Relaxed point defects in AgAlZn2Te4 (I-42m)

Each is one defect in a periodic cell, named by the atoms that it adds and removes. Nearby atoms may have rearranged, and its site needn't be the most stable one. Unless it was free, the lattice is the bulk crystal's, which may come from another functional.

One interstitial H atom (Ag6Al6HTe24Zn12, charge +1), loosely relaxed in r2SCAN+rVV10:
49
Lattice="3.1008 -9.3024 -6.0671 3.1008 9.3024 -6.0671 9.3024 -3.1008 6.0671" pbc="T T T"
Zn 6.258 -3.122 -9.109
Zn 9.438 -0.121 -8.996
Zn 6.128 3.176 -9.026
Te 4.733 -4.688 -7.624
Te 7.713 -1.51 -7.611
Te 4.733 1.48 -7.615
Al 6.332 -6.116 -6.162
Ag 3.144 -3.07 -6.064
Ag 9.34 -3.107 -6.063
Al 6.249 0.013 -6.061
Ag 3.127 3.1 -6.072
Al 12.426 -0.007 -6.042
Al 6.234 6.183 -6.048
H 3.99 -8.567 -5.381
Te 7.735 -4.694 -4.483
Te 13.882 -4.747 -4.452
Te 4.753 -1.481 -4.524
Te 10.929 -1.492 -4.511
Te 7.739 1.5 -4.512
Te 4.74 4.692 -4.52
Te 4.939 -7.535 -4.359
Zn 3.158 0.04 -3.077
Zn 9.359 -6.208 -3.033
Zn 6.224 -3.073 -3.027
Zn 12.406 -3.079 -3.025
Zn 9.334 0.008 -3.027
Zn 6.259 3.111 -3.043
Te 10.813 -10.74 -1.587
Te 10.821 -4.59 -1.551
Te 1.708 -1.626 -1.6
Te 7.842 -1.602 -1.557
Te 4.658 1.601 -1.569
Te 10.831 1.611 -1.553
Te 7.848 4.602 -1.554
Te 7.861 -7.803 -1.537
Te 4.632 -4.592 -1.546
Ag 12.109 5.858 -0.332
Ag 6.238 -6.203 0.005
Al 9.325 -3.099 -0.007
Ag 6.245 -0.004 0.002
Al 9.321 3.085 -0.008
Te 10.828 -7.785 1.533
Te 7.846 -4.599 1.546
Te 4.651 -1.624 1.543
Te 10.824 -1.601 1.542
Te 7.835 1.601 1.545
Zn 9.325 -6.205 3.027
Zn 6.25 -3.12 3.026
Zn 9.363 0.021 3.002

One interstitial H atom (Ag6Al6HTe24Zn12, charge -1), loosely relaxed in r2SCAN+rVV10:
49
Lattice="3.1008 -9.3024 -6.0671 3.1008 9.3024 -6.0671 9.3024 -3.1008 6.0671" pbc="T T T"
Ag 6.215 0.036 -12.055
Zn 6.256 -3.027 -9.099
Zn 9.338 0.016 -8.989
Zn 6.204 3.133 -8.994
Te 4.704 -4.549 -7.64
Te 4.692 1.498 -7.565
Te 7.742 -1.503 -7.541
Al 5.73 -6.688 -6.517
Al 6.208 -0.003 -6.038
Ag 3.095 3.15 -6.032
Ag 9.226 -3.222 -5.919
Te 7.503 -4.91 -4.663
Te 13.886 -4.692 -4.501
Te 4.734 -1.497 -4.49
Te 10.911 -1.506 -4.519
Te 7.74 1.518 -4.531
Te 4.746 4.747 -4.503
Te 4.672 -7.726 -4.322
Zn 9.228 -6.106 -3.144
Zn 6.294 -3.196 -3.14
Zn 12.403 -3.095 -3.005
Zn 9.325 0.008 -3.033
Zn 3.178 0.083 -2.998
Zn 6.289 3.159 -3.041
Te 10.764 -4.59 -1.569
Te 7.833 -1.64 -1.597
Te 4.769 1.608 -1.586
Te 10.803 1.641 -1.551
Te 10.843 -10.73 -1.525
Te 7.875 -7.766 -1.526
Te 4.621 -4.54 -1.518
Te 1.649 -1.547 -1.52
Te 7.845 4.662 -1.531
H 1.721 1.674 -1.341
Al 9.321 -9.285 0.03
Ag 6.258 -6.149 0.014
Ag 12.36 -6.142 0.044
Al 9.338 -3.062 0
Al 3.132 -3.049 0.021
Ag 6.282 -0.05 0.006
Al 9.295 3.114 0.011
Te 10.811 -7.8 1.61
Te 7.852 -4.545 1.586
Te 4.613 -1.556 1.595
Te 10.811 -1.573 1.574
Te 7.801 1.634 1.551
Zn 9.354 -6.151 3.077
Zn 6.251 -3.032 3.069
Zn 9.367 0.099 3.061

One interstitial H atom (Ag6Al6HTe24Zn12, atomic moments summing to 0.5 μB), loosely relaxed in r2SCAN+rVV10:
49
Lattice="3.1008 -9.3024 -6.0671 3.1008 9.3024 -6.0671 9.3024 -3.1008 6.0671" pbc="T T T"
Zn 6.222 -3.123 -9.125
Zn 9.394 -0.081 -9.024
Zn 6.156 3.148 -9.032
Te 4.737 -4.721 -7.63
Te 7.696 -1.516 -7.631
Te 4.726 1.466 -7.617
Al 6.318 -6.125 -6.086
Ag 3.158 -3.094 -6.063
Ag 9.394 -3.057 -6.109
Al 6.238 -0.007 -6.067
Ag 3.125 3.099 -6.072
H 3.961 -8.49 -5.33
Te 13.88 -4.752 -4.504
Te 7.819 -4.628 -4.53
Te 4.754 -1.495 -4.508
Te 10.962 -1.486 -4.513
Te 7.737 1.489 -4.524
Te 4.738 4.701 -4.527
Te 5.078 -7.366 -4.158
Zn 3.125 0 -3.051
Zn 6.231 3.086 -3.053
Zn 9.334 -6.205 -3.04
Zn 6.24 -3.121 -3.033
Zn 12.421 -3.113 -3.038
Zn 9.339 -0.006 -3.041
Te 10.786 -10.801 -1.614
Te 1.646 -1.648 -1.613
Te 7.842 -1.609 -1.563
Te 4.618 1.605 -1.569
Te 10.823 1.602 -1.565
Te 7.841 4.578 -1.582
Te 7.881 -7.824 -1.52
Te 4.611 -4.567 -1.519
Te 10.826 -4.606 -1.547
Ag 12.232 5.992 -0.202
Al 9.366 -9.325 0.003
Ag 6.238 -6.205 -0.014
Al 3.107 -3.087 -0.001
Al 9.331 -3.105 -0.012
Ag 6.224 -0.003 -0.016
Al 9.31 3.075 -0.015
Te 10.847 -7.817 1.533
Te 7.841 -4.602 1.536
Te 4.609 -1.6 1.531
Te 10.822 -1.61 1.544
Te 7.822 1.587 1.544
Zn 9.328 -6.23 2.997
Zn 6.207 -3.119 2.985
Zn 9.33 -0.012 3.019
